Relaxed structures from a DFT study of these cases:
- SiCl4 adsorbed on amorphous Si2N2O with 1.7 NH2, 3.4 OH and 3.4 NH per nm²
- the reaction N-H* + SiCl4 → N-SiCl3* + HCl on amorphous Si2N2O with 1.7 NH2, 3.4 OH and 3.4 NH per nm²
- the reaction O-H* + SiCl4 → O-SiCl3* + HCl on amorphous Si2N2O with 1.7 NH2, 3.4 OH and 3.4 NH per nm²
- the reaction SiCl4 → SiCl3* + Cl* on amorphous Si2N2O with 1.7 NH2, 3.4 OH and 3.4 NH per nm²

They can include metastable forms and reference structures, such as a clean host or a free molecule. Learned potentials proposed many of the starting structures, and made any amorphous part.

A slab (Cl4H24N38O18Si36), relaxed in r2SCAN+rVV10 with the first 43 atoms held:
120
Lattice="10.922 0 0 0.0679 10.7905 0 0 0 30" pbc="T T F"
H 0.708 9.594 6
H 10.115 7.177 6.79
N 0.896 10.101 6.853
H 7.608 5.787 6.981
H 4.85 7.588 7.139
H 3.106 3.447 7.18
H 0.412 4.178 7.15
H 6.426 8.573 7.28
H 3.903 5.499 7.486
H 7.761 3.693 7.649
O 9.733 1.228 7.785
H 4.053 0.94 7.923
N 7.094 8.241 7.956
Si 10.594 10.637 7.956
N 2.712 3.195 8.079
Si 4.576 6.609 8.206
Si 7.427 6.565 8.23
Si 10.137 7.73 8.165
N 9.49 9.339 8.226
N 7.232 0.273 8.261
Si 1.631 9.395 8.302
H 3.095 9.39 8.338
N 7.762 3.068 8.436
Si 1.142 3.917 8.402
H 6.286 0.528 8.525
Si 8.35 1.5 8.583
N 0.922 7.84 8.628
Si 3.59 1.934 8.909
Si 7.85 9.495 8.861
N 6.018 6.035 9.082
N 8.939 6.819 9.06
N 0.775 10.541 9.269
N 3.588 7.161 9.469
O 0.424 2.97 9.571
N 1.164 5.246 9.554
Si 1.85 6.815 9.665
O 4.874 2.335 9.835
O 2.588 1.441 10.069
Si 8.107 3.356 10.133
N 8.503 1.684 10.304
N 9.365 4.446 10.44
Si 9.002 6.091 10.548
Si 0.161 4.258 10.594
Si 1.458 0.44 10.609
N 7.652 9.661 10.611
Si 6.163 5.466 10.729
N 6.687 3.829 10.953
Si 3.831 7.172 11.189
Si 7.767 0.539 11.258
Si 5.567 2.568 11.288
O 10.335 6.609 11.292
N 2.101 7.255 11.347
O 2.449 10.033 11.269
N 7.523 6.309 11.389
O 4.796 5.888 11.497
N 0.432 1.04 11.888
N 6.269 1.115 11.977
O 4.386 8.364 12.148
Si 1.803 8.779 12.067
N 0.133 9.108 12.073
O 4.589 3.365 12.287
N 0.416 4.021 12.322
Si 7.957 9.209 12.317
N 8.795 10.727 12.538
Si 10.422 7.64 12.554
Si 10.464 10.613 12.682
Si 0.829 2.421 12.867
Si 8.007 6.412 13.031
N 8.822 7.917 12.974
N 2.448 2.236 13.328
Si 5.914 0.175 13.449
N 6.624 9.331 13.406
Si 3.682 3.375 13.596
Si 10.742 5.074 13.718
N 0.361 6.743 13.706
N 2.304 8.679 13.72
Si 3.977 8.977 13.66
N 4.3 10.683 13.741
N 8.981 5.158 13.764
O 3.194 4.824 14.103
O 10.9 2.145 14.263
N 6.859 6.452 14.28
O 10.716 10.468 14.311
Si 3.244 1.13 14.405
O 6.582 0.967 14.732
Si 6.439 8.093 14.691
O 6.82 3.68 14.782
Si 1.371 7.672 14.78
N 4.379 2.416 14.865
Si 7.678 5.054 14.974
N 4.773 8.227 14.963
N 0.625 4.563 15.144
Si 0.336 0.875 15.227
Si 6.031 2.374 15.358
H 4.245 7.478 15.409
N 2.019 0.67 15.511
Si 2.258 5.012 15.46
H 10.767 9.074 15.531
H 0.345 3.686 15.551
N 2.356 6.679 15.776
O 0.508 8.482 15.909
O 7.398 8.429 15.978
H 2.292 10.723 16.177
H 7.308 9.317 16.335
H 3.384 3.398 16.449
N 8.021 5.245 16.621
H 9.553 0.992 16.653
O 10.515 0.981 16.663
O 2.834 4.153 16.713
H 2.218 6.914 16.753
H 8.388 6.143 16.908
N 6.345 2.359 17.035
H 8.471 4.495 17.125
H 6.354 3.257 17.5
H 5.893 1.673 17.62
Cl 5.145 6.777 18.181
Cl 2.761 9.08 18.326
Cl 5.933 9.972 18.616
Si 4.576 8.512 19.027
Cl 4.47 8.292 21.033

A slab (Cl4H24N38O18Si36), relaxed in r2SCAN+rVV10 with the first 43 atoms held:
120
Lattice="10.922 0 0 0.0679 10.7905 0 0 0 30" pbc="T T F"
H 0.708 9.594 6
H 10.115 7.177 6.79
N 0.896 10.101 6.853
H 7.608 5.787 6.981
H 4.85 7.588 7.139
H 3.106 3.447 7.18
H 0.412 4.178 7.15
H 6.426 8.573 7.28
H 3.903 5.499 7.486
H 7.761 3.693 7.649
O 9.733 1.228 7.785
H 4.053 0.94 7.923
N 7.094 8.241 7.956
Si 10.594 10.637 7.956
N 2.712 3.195 8.079
Si 4.576 6.609 8.206
Si 7.427 6.565 8.23
Si 10.137 7.73 8.165
N 9.49 9.339 8.226
N 7.232 0.273 8.261
Si 1.631 9.395 8.302
H 3.095 9.39 8.338
N 7.762 3.068 8.436
Si 1.142 3.917 8.402
H 6.286 0.528 8.525
Si 8.35 1.5 8.583
N 0.922 7.84 8.628
Si 3.59 1.934 8.909
Si 7.85 9.495 8.861
N 6.018 6.035 9.082
N 8.939 6.819 9.06
N 0.775 10.541 9.269
N 3.588 7.161 9.469
O 0.424 2.97 9.571
N 1.164 5.246 9.554
Si 1.85 6.815 9.665
O 4.874 2.335 9.835
O 2.588 1.441 10.069
Si 8.107 3.356 10.133
N 8.503 1.684 10.304
N 9.365 4.446 10.44
Si 9.002 6.091 10.548
Si 0.161 4.258 10.594
Si 1.457 0.441 10.608
N 7.652 9.656 10.614
Si 6.161 5.466 10.728
N 6.686 3.828 10.954
Si 3.834 7.18 11.187
Si 7.765 0.535 11.254
Si 5.567 2.564 11.29
O 10.336 6.606 11.292
N 2.102 7.257 11.347
O 2.448 10.036 11.269
N 7.522 6.308 11.386
O 4.796 5.894 11.499
N 0.433 1.042 11.886
N 6.265 1.106 11.965
O 4.388 8.383 12.134
Si 1.803 8.782 12.065
N 0.131 9.108 12.07
O 4.603 3.36 12.306
N 0.422 4.019 12.323
Si 7.956 9.213 12.33
N 8.798 10.731 12.536
Si 10.421 7.641 12.551
Si 10.465 10.614 12.678
Si 0.835 2.417 12.87
Si 7.997 6.411 13.028
N 8.822 7.913 12.975
N 2.453 2.232 13.334
N 6.636 9.342 13.436
Si 5.929 0.191 13.46
Si 3.683 3.376 13.608
Si 10.748 5.074 13.706
N 0.362 6.743 13.702
N 2.306 8.686 13.716
Si 3.983 8.985 13.653
N 8.983 5.152 13.754
N 4.314 10.693 13.764
O 3.177 4.825 14.104
O 10.906 2.148 14.267
N 6.866 6.448 14.284
O 10.726 10.47 14.305
Si 3.246 1.134 14.426
O 6.613 1.046 14.685
Si 6.437 8.092 14.713
Si 1.372 7.679 14.774
N 4.364 2.433 14.897
N 4.766 8.205 14.934
O 6.738 3.776 14.975
Si 7.726 5.071 14.995
Si 0.331 0.875 15.233
N 0.605 4.577 15.157
Si 6.011 2.375 15.411
H 4.232 7.47 15.392
N 2.016 0.676 15.526
H 0.338 3.681 15.534
Si 2.246 5.018 15.464
H 10.785 9.104 15.511
N 2.346 6.685 15.78
O 0.492 8.479 15.897
O 7.306 8.486 16.044
H 2.281 10.743 16.208
H 3.342 3.381 16.437
H 7.832 7.76 16.403
N 8.367 5.346 16.545
H 9.365 5.506 16.606
H 9.543 0.893 16.658
O 10.503 0.963 16.662
O 2.825 4.156 16.714
H 2.217 6.928 16.756
N 6.297 2.163 17.076
H 8.044 4.807 17.335
H 6.218 1.23 17.455
H 5.968 2.842 17.745
Cl 5.139 6.446 17.954
Cl 4.741 9.744 18.085
Si 5.508 8.124 19.03
Cl 7.491 8.351 19.334
Cl 4.585 7.937 20.822

A slab (Cl4H24N38O18Si36), relaxed in r2SCAN+rVV10 with the first 43 atoms held:
120
Lattice="10.922 0 0 0.0679 10.7905 0 0 0 30" pbc="T T F"
H 0.708 9.594 6
H 10.115 7.177 6.79
N 0.896 10.101 6.853
H 7.608 5.787 6.981
H 4.85 7.588 7.139
H 3.106 3.447 7.18
H 0.412 4.178 7.15
H 6.426 8.573 7.28
H 3.903 5.499 7.486
H 7.761 3.693 7.649
O 9.733 1.228 7.785
H 4.053 0.94 7.923
N 7.094 8.241 7.956
Si 10.594 10.637 7.956
N 2.712 3.195 8.079
Si 4.576 6.609 8.206
Si 7.427 6.565 8.23
Si 10.137 7.73 8.165
N 9.49 9.339 8.226
N 7.232 0.273 8.261
Si 1.631 9.395 8.302
H 3.095 9.39 8.338
N 7.762 3.068 8.436
Si 1.142 3.917 8.402
H 6.286 0.528 8.525
Si 8.35 1.5 8.583
N 0.922 7.84 8.628
Si 3.59 1.934 8.909
Si 7.85 9.495 8.861
N 6.018 6.035 9.082
N 8.939 6.819 9.06
N 0.775 10.541 9.269
N 3.588 7.161 9.469
O 0.424 2.97 9.571
N 1.164 5.246 9.554
Si 1.85 6.815 9.665
O 4.874 2.335 9.835
O 2.588 1.441 10.069
Si 8.107 3.356 10.133
N 8.503 1.684 10.304
N 9.365 4.446 10.44
Si 9.002 6.091 10.548
Si 0.161 4.258 10.594
Si 1.458 0.441 10.607
N 7.651 9.659 10.614
Si 6.162 5.467 10.729
N 6.686 3.828 10.955
Si 3.834 7.178 11.187
Si 7.764 0.538 11.255
Si 5.566 2.565 11.29
O 10.338 6.605 11.288
N 2.103 7.256 11.347
O 2.451 10.037 11.27
N 7.523 6.31 11.389
O 4.797 5.893 11.5
N 0.431 1.042 11.883
N 6.266 1.108 11.97
O 4.388 8.38 12.135
Si 1.807 8.782 12.065
N 0.135 9.108 12.064
O 4.596 3.356 12.303
N 0.422 4.016 12.322
Si 7.959 9.215 12.327
Si 10.426 7.641 12.546
N 8.799 10.732 12.535
Si 10.466 10.612 12.674
Si 0.831 2.414 12.869
Si 8.004 6.42 13.03
N 8.828 7.918 12.97
N 2.449 2.224 13.333
N 6.638 9.344 13.432
Si 5.926 0.188 13.462
Si 3.677 3.37 13.605
Si 10.747 5.072 13.705
N 8.984 5.156 13.749
N 0.364 6.74 13.697
N 2.306 8.682 13.717
Si 3.984 8.978 13.656
N 4.313 10.686 13.768
O 3.176 4.819 14.103
O 10.9 2.142 14.265
N 6.881 6.46 14.296
O 10.731 10.462 14.299
Si 3.241 1.126 14.426
O 6.608 1.032 14.699
Si 6.446 8.105 14.713
Si 1.371 7.673 14.772
N 4.357 2.425 14.896
O 6.719 3.762 14.858
N 4.771 8.192 14.933
Si 7.708 5.051 14.97
Si 0.328 0.868 15.229
N 0.605 4.571 15.152
Si 6.01 2.386 15.38
H 4.244 7.44 15.371
N 2.01 0.678 15.529
H 0.327 3.684 15.54
Si 2.244 5.012 15.463
H 10.776 9.088 15.509
N 2.347 6.679 15.777
O 0.486 8.467 15.895
O 7.34 8.549 16.012
H 2.282 10.764 16.229
H 3.327 3.37 16.437
H 7.705 7.815 16.517
H 9.536 0.827 16.639
N 8.255 5.207 16.571
O 10.491 0.943 16.656
O 2.82 4.151 16.714
H 9.202 5.534 16.71
H 2.199 6.916 16.753
N 6.336 2.268 17.052
H 8.046 4.453 17.211
H 6.368 1.348 17.464
H 5.902 2.916 17.693
Cl 4.607 10.178 17.823
Cl 5.136 6.917 18.221
Cl 2.215 8.261 18.997
Si 4.218 8.554 18.968
Cl 4.881 8.895 20.847

A slab (Cl4H24N38O18Si36), relaxed in r2SCAN+rVV10 with the first 43 atoms held:
120
Lattice="10.922 0 0 0.0679 10.7905 0 0 0 30" pbc="T T F"
H 0.708 9.594 6
H 10.115 7.177 6.79
N 0.896 10.101 6.853
H 7.608 5.787 6.981
H 4.85 7.588 7.139
H 3.106 3.447 7.18
H 0.412 4.178 7.15
H 6.426 8.573 7.28
H 3.903 5.499 7.486
H 7.761 3.693 7.649
O 9.733 1.228 7.785
H 4.053 0.94 7.923
N 7.094 8.241 7.956
Si 10.594 10.637 7.956
N 2.712 3.195 8.079
Si 4.576 6.609 8.206
Si 7.427 6.565 8.23
Si 10.137 7.73 8.165
N 9.49 9.339 8.226
N 7.232 0.273 8.261
Si 1.631 9.395 8.302
H 3.095 9.39 8.338
N 7.762 3.068 8.436
Si 1.142 3.917 8.402
H 6.286 0.528 8.525
Si 8.35 1.5 8.583
N 0.922 7.84 8.628
Si 3.59 1.934 8.909
Si 7.85 9.495 8.861
N 6.018 6.035 9.082
N 8.939 6.819 9.06
N 0.775 10.541 9.269
N 3.588 7.161 9.469
O 0.424 2.97 9.571
N 1.164 5.246 9.554
Si 1.85 6.815 9.665
O 4.874 2.335 9.835
O 2.588 1.441 10.069
Si 8.107 3.356 10.133
N 8.503 1.684 10.304
N 9.365 4.446 10.44
Si 9.002 6.091 10.548
Si 0.161 4.258 10.594
Si 1.457 0.441 10.608
N 7.654 9.66 10.61
Si 6.164 5.468 10.731
N 6.687 3.829 10.953
Si 3.831 7.174 11.186
Si 7.767 0.538 11.258
Si 5.567 2.568 11.289
O 10.336 6.609 11.291
N 2.1 7.254 11.346
O 2.448 10.033 11.266
N 7.525 6.309 11.394
O 4.797 5.892 11.499
N 0.436 1.041 11.891
N 6.268 1.112 11.974
O 4.384 8.378 12.128
Si 1.803 8.78 12.063
N 0.132 9.109 12.075
O 4.593 3.361 12.295
N 0.424 4.021 12.321
Si 7.96 9.206 12.314
N 8.797 10.726 12.537
Si 10.425 7.639 12.554
Si 10.465 10.614 12.684
Si 0.836 2.422 12.869
Si 8.014 6.41 13.038
N 8.826 7.916 12.975
N 2.454 2.235 13.34
Si 5.915 0.171 13.445
N 6.624 9.328 13.399
Si 3.692 3.37 13.608
Si 3.977 8.973 13.647
Si 10.75 5.073 13.719
N 0.365 6.743 13.706
N 2.304 8.681 13.714
N 4.303 10.679 13.748
N 8.989 5.152 13.764
O 3.208 4.822 14.115
O 10.901 2.15 14.261
N 6.879 6.452 14.299
O 10.712 10.474 14.315
Si 3.247 1.125 14.416
O 6.595 0.959 14.724
Si 6.435 8.092 14.685
O 6.813 3.684 14.789
Si 1.375 7.674 14.779
N 4.388 2.408 14.878
N 4.767 8.189 14.922
Si 7.691 5.046 14.981
N 0.636 4.563 15.144
Si 0.333 0.883 15.229
Si 6.045 2.363 15.362
H 4.234 7.453 15.381
N 2.016 0.665 15.516
Si 2.266 5.016 15.467
H 10.788 9.092 15.526
H 0.347 3.696 15.565
N 2.36 6.685 15.779
O 0.517 8.487 15.907
O 7.359 8.493 15.983
H 7.433 9.439 16.139
H 2.272 10.705 16.173
H 3.379 3.399 16.47
N 8.059 5.215 16.623
O 10.51 0.999 16.663
H 9.549 1.053 16.654
O 2.843 4.166 16.726
H 2.225 6.922 16.756
H 8.488 6.079 16.925
N 6.399 2.317 17.03
H 8.422 4.426 17.138
H 6.329 3.184 17.545
H 6.061 1.55 17.592
Cl 4.622 10.098 17.812
Cl 5.071 6.823 18.158
Si 5.378 8.628 19.001
Cl 7.349 8.968 19.294
Cl 4.419 8.7 20.78

A slab (Cl4H24N38O18Si36), relaxed in r2SCAN+rVV10 with the first 43 atoms held:
120
Lattice="10.922 0 0 0.0679 10.7905 0 0 0 30" pbc="T T F"
H 0.708 9.594 6
H 10.115 7.177 6.79
N 0.896 10.101 6.853
H 7.608 5.787 6.981
H 4.85 7.588 7.139
H 3.106 3.447 7.18
H 0.412 4.178 7.15
H 6.426 8.573 7.28
H 3.903 5.499 7.486
H 7.761 3.693 7.649
O 9.733 1.228 7.785
H 4.053 0.94 7.923
N 7.094 8.241 7.956
Si 10.594 10.637 7.956
N 2.712 3.195 8.079
Si 4.576 6.609 8.206
Si 7.427 6.565 8.23
Si 10.137 7.73 8.165
N 9.49 9.339 8.226
N 7.232 0.273 8.261
Si 1.631 9.395 8.302
H 3.095 9.39 8.338
N 7.762 3.068 8.436
Si 1.142 3.917 8.402
H 6.286 0.528 8.525
Si 8.35 1.5 8.583
N 0.922 7.84 8.628
Si 3.59 1.934 8.909
Si 7.85 9.495 8.861
N 6.018 6.035 9.082
N 8.939 6.819 9.06
N 0.775 10.541 9.269
N 3.588 7.161 9.469
O 0.424 2.97 9.571
N 1.164 5.246 9.554
Si 1.85 6.815 9.665
O 4.874 2.335 9.835
O 2.588 1.441 10.069
Si 8.107 3.356 10.133
N 8.503 1.684 10.304
N 9.365 4.446 10.44
Si 9.002 6.091 10.548
Si 0.161 4.258 10.594
Si 1.458 0.441 10.607
N 7.652 9.659 10.614
Si 6.162 5.467 10.73
N 6.686 3.828 10.955
Si 3.834 7.178 11.187
Si 7.765 0.538 11.256
Si 5.566 2.565 11.29
O 10.338 6.605 11.288
N 2.103 7.256 11.347
O 2.451 10.037 11.27
N 7.523 6.31 11.389
O 4.796 5.893 11.499
N 0.43 1.042 11.882
N 6.266 1.108 11.97
O 4.388 8.381 12.135
Si 1.806 8.782 12.064
N 0.134 9.108 12.062
O 4.593 3.357 12.3
N 0.421 4.016 12.322
Si 7.959 9.215 12.328
Si 10.425 7.641 12.546
N 8.799 10.732 12.537
Si 10.467 10.612 12.674
Si 0.83 2.414 12.868
Si 8.004 6.419 13.031
N 8.828 7.918 12.971
N 2.448 2.224 13.333
N 6.637 9.343 13.431
Si 5.926 0.188 13.462
Si 3.675 3.37 13.603
Si 10.747 5.073 13.705
N 8.984 5.155 13.749
N 0.364 6.741 13.697
N 2.306 8.683 13.717
Si 3.984 8.978 13.656
N 4.312 10.686 13.768
O 3.174 4.819 14.101
O 10.899 2.142 14.264
N 6.881 6.459 14.297
O 10.737 10.46 14.298
Si 3.241 1.127 14.426
O 6.606 1.033 14.698
Si 6.445 8.104 14.713
Si 1.372 7.673 14.772
N 4.357 2.426 14.893
O 6.721 3.762 14.868
N 4.771 8.193 14.933
Si 7.71 5.051 14.972
Si 0.329 0.868 15.228
N 0.605 4.572 15.152
Si 6.008 2.385 15.382
H 4.243 7.443 15.374
N 2.011 0.681 15.531
H 0.328 3.684 15.539
Si 2.245 5.013 15.461
H 10.776 9.087 15.515
N 2.348 6.679 15.776
O 0.488 8.465 15.898
O 7.34 8.549 16.011
H 2.283 10.768 16.233
H 3.324 3.368 16.435
H 7.707 7.815 16.515
H 9.534 0.842 16.636
N 8.262 5.213 16.572
O 10.49 0.945 16.654
O 2.821 4.15 16.713
H 9.211 5.535 16.706
H 2.194 6.914 16.752
N 6.327 2.257 17.055
H 8.05 4.464 17.218
H 6.353 1.332 17.456
H 5.889 2.898 17.7
Cl 4.606 10.136 17.846
Cl 5.174 6.871 18.181
Cl 2.256 8.172 19.035
Si 4.255 8.488 18.971
Cl 4.953 8.804 20.841

A slab (Cl4H24N38O18Si36), relaxed in r2SCAN+rVV10 with the first 43 atoms held:
120
Lattice="10.922 0 0 0.0679 10.7905 0 0 0 30" pbc="T T F"
H 0.708 9.594 6
H 10.115 7.177 6.79
N 0.896 10.101 6.853
H 7.608 5.787 6.981
H 4.85 7.588 7.139
H 3.106 3.447 7.18
H 0.412 4.178 7.15
H 6.426 8.573 7.28
H 3.903 5.499 7.486
H 7.761 3.693 7.649
O 9.733 1.228 7.785
H 4.053 0.94 7.923
N 7.094 8.241 7.956
Si 10.594 10.637 7.956
N 2.712 3.195 8.079
Si 4.576 6.609 8.206
Si 7.427 6.565 8.23
Si 10.137 7.73 8.165
N 9.49 9.339 8.226
N 7.232 0.273 8.261
Si 1.631 9.395 8.302
H 3.095 9.39 8.338
N 7.762 3.068 8.436
Si 1.142 3.917 8.402
H 6.286 0.528 8.525
Si 8.35 1.5 8.583
N 0.922 7.84 8.628
Si 3.59 1.934 8.909
Si 7.85 9.495 8.861
N 6.018 6.035 9.082
N 8.939 6.819 9.06
N 0.775 10.541 9.269
N 3.588 7.161 9.469
O 0.424 2.97 9.571
N 1.164 5.246 9.554
Si 1.85 6.815 9.665
O 4.874 2.335 9.835
O 2.588 1.441 10.069
Si 8.107 3.356 10.133
N 8.503 1.684 10.304
N 9.365 4.446 10.44
Si 9.002 6.091 10.548
Si 0.161 4.258 10.594
Si 1.456 0.442 10.61
N 7.653 9.658 10.614
Si 6.158 5.466 10.725
N 6.686 3.83 10.955
Si 3.832 7.183 11.191
Si 7.765 0.539 11.257
Si 5.564 2.569 11.291
O 10.332 6.604 11.297
N 2.101 7.258 11.347
O 2.445 10.036 11.274
N 7.52 6.31 11.379
O 4.798 5.9 11.499
N 0.428 1.044 11.886
N 6.267 1.113 11.967
Si 1.798 8.781 12.07
N 0.126 9.107 12.067
O 4.383 8.378 12.152
O 4.591 3.38 12.289
N 0.412 4.015 12.327
Si 7.956 9.213 12.326
N 8.796 10.729 12.54
Si 10.419 7.642 12.555
Si 10.466 10.615 12.682
Si 0.832 2.412 12.878
Si 7.994 6.412 13.015
N 8.816 7.91 12.978
N 2.456 2.23 13.321
N 6.633 9.339 13.428
Si 5.936 0.197 13.463
Si 3.67 3.391 13.592
Si 10.738 5.072 13.705
N 0.356 6.74 13.703
N 2.298 8.684 13.722
Si 3.971 8.995 13.665
N 8.965 5.149 13.756
N 4.323 10.699 13.76
O 3.139 4.826 14.099
O 10.917 2.138 14.283
N 6.837 6.438 14.257
O 10.744 10.467 14.301
Si 3.262 1.146 14.42
O 6.635 1.044 14.686
Si 6.414 8.085 14.69
Si 1.364 7.675 14.786
N 4.377 2.459 14.867
Si 7.689 5.079 14.97
N 4.758 8.226 14.961
O 6.882 3.689 15.061
Si 0.363 0.859 15.24
N 0.566 4.586 15.166
Si 5.986 2.34 15.45
H 4.228 7.49 15.427
N 2.047 0.676 15.518
Si 2.217 5.011 15.471
H 10.761 9.089 15.541
H 0.303 3.694 15.557
N 2.339 6.677 15.788
O 0.477 8.463 15.905
O 7.374 8.353 15.999
H 2.273 0.039 16.273
H 3.324 3.377 16.446
H 9.397 5.504 16.523
N 8.381 5.629 16.536
H 8.217 6.649 16.551
H 7.167 9.112 16.552
O 10.588 0.891 16.691
O 2.752 4.114 16.706
H 9.642 1.037 16.756
H 2.205 6.915 16.766
N 5.928 1.993 17.106
Cl 5.8 5.513 17.522
H 6.777 1.763 17.602
H 5.372 2.588 17.706
Cl 8.987 3.294 17.86
Si 7.711 4.955 18.27
Cl 8.694 6.486 19.241
Cl 6.866 3.996 19.954

A slab (H24N38O18Si35), relaxed in r2SCAN+rVV10 with the first 43 atoms held:
115
Lattice="10.922 0 0 0.0679 10.7905 0 0 0 30" pbc="T T F"
H 0.708 9.594 6
H 10.115 7.177 6.79
N 0.896 10.101 6.853
H 7.609 5.787 6.981
H 4.85 7.588 7.139
H 3.106 3.447 7.18
H 0.412 4.178 7.151
H 6.426 8.573 7.281
H 3.903 5.499 7.486
H 7.761 3.693 7.649
O 9.733 1.228 7.785
H 4.053 0.94 7.923
N 7.094 8.241 7.956
Si 10.594 10.637 7.956
N 2.712 3.195 8.079
Si 4.576 6.609 8.206
Si 7.427 6.565 8.23
Si 10.137 7.73 8.165
N 9.49 9.339 8.226
N 7.232 0.273 8.261
Si 1.631 9.395 8.302
H 3.095 9.39 8.338
N 7.762 3.069 8.437
Si 1.142 3.917 8.402
H 6.286 0.528 8.525
Si 8.35 1.501 8.583
N 0.922 7.84 8.628
Si 3.59 1.934 8.909
Si 7.85 9.495 8.861
N 6.018 6.035 9.082
N 8.939 6.819 9.06
N 0.775 10.541 9.269
N 3.588 7.161 9.469
O 0.424 2.97 9.571
N 1.164 5.246 9.554
Si 1.85 6.815 9.665
O 4.874 2.335 9.835
O 2.588 1.441 10.069
Si 8.107 3.356 10.133
N 8.503 1.684 10.305
N 9.365 4.446 10.44
Si 9.002 6.091 10.548
Si 0.161 4.258 10.594
Si 1.458 0.439 10.609
N 7.653 9.66 10.61
Si 6.164 5.467 10.73
N 6.687 3.828 10.953
Si 3.831 7.171 11.188
Si 7.767 0.538 11.257
Si 5.567 2.568 11.288
O 10.335 6.609 11.291
N 2.101 7.254 11.347
O 2.449 10.032 11.269
N 7.524 6.309 11.392
O 4.795 5.887 11.497
N 0.434 1.039 11.889
N 6.268 1.112 11.972
O 4.387 8.366 12.143
Si 1.805 8.778 12.067
N 0.134 9.108 12.076
O 4.591 3.363 12.291
N 0.418 4.021 12.322
Si 7.959 9.207 12.315
N 8.797 10.726 12.538
Si 10.424 7.639 12.555
Si 10.465 10.613 12.683
Si 0.831 2.422 12.866
Si 8.008 6.411 13.037
N 8.824 7.916 12.974
N 2.45 2.235 13.332
Si 5.913 0.172 13.441
N 6.624 9.33 13.401
Si 3.685 3.372 13.601
Si 10.742 5.072 13.719
N 0.362 6.741 13.707
N 2.307 8.675 13.719
Si 3.98 8.972 13.658
N 4.301 10.68 13.742
N 8.981 5.154 13.766
O 3.197 4.822 14.109
O 10.899 2.148 14.26
N 6.869 6.457 14.294
O 10.714 10.471 14.315
Si 3.244 1.126 14.407
O 6.59 0.963 14.721
Si 6.442 8.099 14.693
O 6.806 3.688 14.805
Si 1.375 7.669 14.781
N 4.381 2.411 14.87
Si 7.682 5.054 14.985
N 4.775 8.218 14.955
N 0.626 4.563 15.145
Si 0.334 0.881 15.227
Si 6.035 2.363 15.359
H 4.248 7.473 15.409
N 2.017 0.666 15.511
Si 2.258 5.01 15.465
H 10.785 9.085 15.529
H 0.336 3.696 15.567
N 2.358 6.678 15.783
O 0.517 8.484 15.908
O 7.393 8.478 15.976
H 7.439 9.418 16.173
H 2.277 10.708 16.168
H 3.373 3.388 16.454
N 8.048 5.231 16.625
O 10.513 0.998 16.662
H 9.553 1.055 16.651
O 2.826 4.146 16.717
H 2.206 6.91 16.759
H 8.485 6.091 16.926
N 6.366 2.292 17.033
H 8.387 4.44 17.152
H 6.022 1.509 17.569
H 6.255 3.145 17.565

A slab (Cl3H23N38O18Si36), relaxed in r2SCAN+rVV10 with the first 43 atoms held:
118
Lattice="10.922 0 0 0.0679 10.7905 0 0 0 30" pbc="T T F"
H 0.708 9.594 6
H 10.115 7.177 6.79
N 0.896 10.101 6.853
H 7.609 5.787 6.981
H 4.85 7.588 7.139
H 3.106 3.447 7.18
H 0.412 4.178 7.151
H 6.426 8.573 7.281
H 3.903 5.499 7.486
H 7.761 3.693 7.649
O 9.733 1.228 7.785
H 4.053 0.94 7.923
N 7.094 8.241 7.956
Si 10.594 10.637 7.956
N 2.712 3.195 8.079
Si 4.576 6.609 8.206
Si 7.427 6.565 8.23
Si 10.137 7.73 8.165
N 9.49 9.339 8.226
N 7.232 0.273 8.261
Si 1.631 9.395 8.302
H 3.095 9.39 8.338
N 7.762 3.069 8.437
Si 1.142 3.917 8.402
H 6.286 0.528 8.525
Si 8.35 1.501 8.583
N 0.922 7.84 8.628
Si 3.59 1.934 8.909
Si 7.85 9.495 8.861
N 6.018 6.035 9.082
N 8.939 6.819 9.06
N 0.775 10.541 9.269
N 3.588 7.161 9.469
O 0.424 2.97 9.571
N 1.164 5.246 9.554
Si 1.85 6.815 9.665
O 4.874 2.335 9.835
O 2.588 1.441 10.069
Si 8.107 3.356 10.133
N 8.503 1.684 10.305
N 9.365 4.446 10.44
Si 9.002 6.091 10.548
Si 0.161 4.258 10.594
Si 1.457 0.44 10.609
N 7.649 9.661 10.612
Si 6.163 5.467 10.729
N 6.687 3.829 10.953
Si 3.832 7.174 11.187
Si 7.766 0.539 11.258
Si 5.567 2.569 11.288
O 10.334 6.607 11.295
N 2.101 7.255 11.347
O 2.448 10.034 11.27
N 7.523 6.311 11.388
O 4.796 5.89 11.497
N 0.43 1.04 11.888
N 6.27 1.116 11.979
O 4.389 8.37 12.139
Si 1.803 8.78 12.067
N 0.133 9.109 12.072
O 4.585 3.372 12.279
N 0.417 4.021 12.324
Si 7.956 9.211 12.321
N 8.795 10.729 12.537
Si 10.422 7.643 12.555
Si 10.462 10.612 12.684
Si 0.829 2.419 12.868
Si 8.004 6.417 13.03
N 8.822 7.918 12.974
N 2.45 2.236 13.322
N 6.63 9.33 13.418
Si 5.92 0.173 13.451
Si 3.676 3.381 13.586
Si 10.741 5.08 13.713
N 0.359 6.75 13.712
N 2.308 8.677 13.719
Si 3.982 8.975 13.654
N 4.307 10.682 13.734
N 8.982 5.16 13.756
O 3.186 4.826 14.105
O 10.91 2.14 14.27
N 6.86 6.451 14.282
O 10.711 10.464 14.312
Si 3.254 1.129 14.396
O 6.586 0.975 14.729
Si 6.439 8.092 14.707
O 6.825 3.681 14.75
Si 1.375 7.675 14.784
N 4.38 2.424 14.853
N 4.77 8.212 14.948
Si 7.684 5.055 14.963
N 0.61 4.566 15.146
Si 0.342 0.861 15.222
Si 6.028 2.385 15.322
H 4.239 7.475 15.41
N 2.03 0.654 15.492
H 0.354 3.659 15.499
Si 2.246 5.008 15.461
H 10.757 9.063 15.569
N 2.351 6.675 15.784
O 0.53 8.493 15.922
O 7.382 8.39 16.009
H 2.305 10.671 16.115
H 7.354 9.27 16.4
H 3.403 3.408 16.452
O 10.456 0.948 16.623
N 8.026 5.221 16.62
O 2.797 4.121 16.706
H 2.2 6.905 16.761
H 8.229 6.169 16.917
N 6.259 2.419 17.03
H 8.695 4.585 17.034
H 0.039 1.095 17.425
H 6.555 3.328 17.378
Cl 4.813 10.615 17.513
Si 6.113 1.192 18.169
Cl 7.83 0.127 18.471
Cl 5.548 1.964 19.961
